Monoclinic Hf2ZrTi6CN2 from first principles

This crystal was modelled from ZrTi2N (Cmmm; itself a constructed crystal) by replacing 33.3% of the N by C in an ordered pattern, then replacing 66.7% of the Zr by Hf in an ordered pattern.

Method
The DFT code relaxed the cell in r2SCAN, with the DFT code's soft PAW datasets, plane waves to 500 eV, Gaussian smearing of 0.1 eV. A copy was also relaxed with the hybrid HSE06 and PBEsol.

Computing times, on virtual CPUs of a shared AMD EPYC server
Method | k-points | One run
r2SCAN | 5×5×5 | 1.9 min on 1 CPU
PBEsol | 5×5×5 | 76 s on 1 CPU
HSE06 | 5×5×5 | 2.3 min on 4 CPUs
HSE03 | 5×5×5 | 2.2 min on 4 CPUs
One run is the wall time to compute the 12-atom cell from scratch, at fixed geometry with those k-points, plus any analysis of its bands, orbitals and charges, which differs between methods.

The formation energy's elemental references include diamond-cubic C. HSE06 tends to make a metal's bands too wide and its moments too large, so a GGA is often nearer to measurement. The density of states is a broadened average over interpolated bands, and can be 20% or more from the value at the Fermi level itself.

Properties
Formation energy (eV/atom): r2SCAN gives −0.927, HSE06 gives −0.903, PBEsol gives −0.897
Volume per atom (Å³): r2SCAN gives 15.17, HSE06 gives 15.09, PBEsol gives 14.78
Bulk modulus (GPa): PBEsol gives 148
Density of states within 0.4 eV of E_F (states/eV per atom): r2SCAN gives 0.61, HSE06 gives 0.44, PBEsol gives 0.68
Shear modulus (GPa): PBEsol gives 88

It has no band gap in r2SCAN, and the states at the Fermi level are mainly Ti d. It has none in HSE06 or HSE03 either.

Stability
At 0 K, r2SCAN finds no imaginary vibration at the zone centre.

Structure
data_Hf2ZrTi6CN2
_symmetry_space_group_name_H-M 'Cm'
_symmetry_Int_Tables_number 8
_cell_length_a 7.674
_cell_length_b 8.552
_cell_length_c 5.56
_cell_angle_alpha 90
_cell_angle_beta 93.61
_cell_angle_gamma 90
loop_
_atom_site_label
_atom_site_fract_x
_atom_site_fract_y
_atom_site_fract_z
C1 0.1682 0 0.6636
N1 0.5005 0 0.9994
N2 0.8313 0 0.3372
Ti1 0.3344 0.1623 0.8346
Ti2 0.1665 0.3404 0.1677
Ti3 0.4991 0.3376 0.4977
Zr1 0.9996 0 0.0016
Hf1 0.334 0 0.3309
Hf2 0.6664 0 0.6674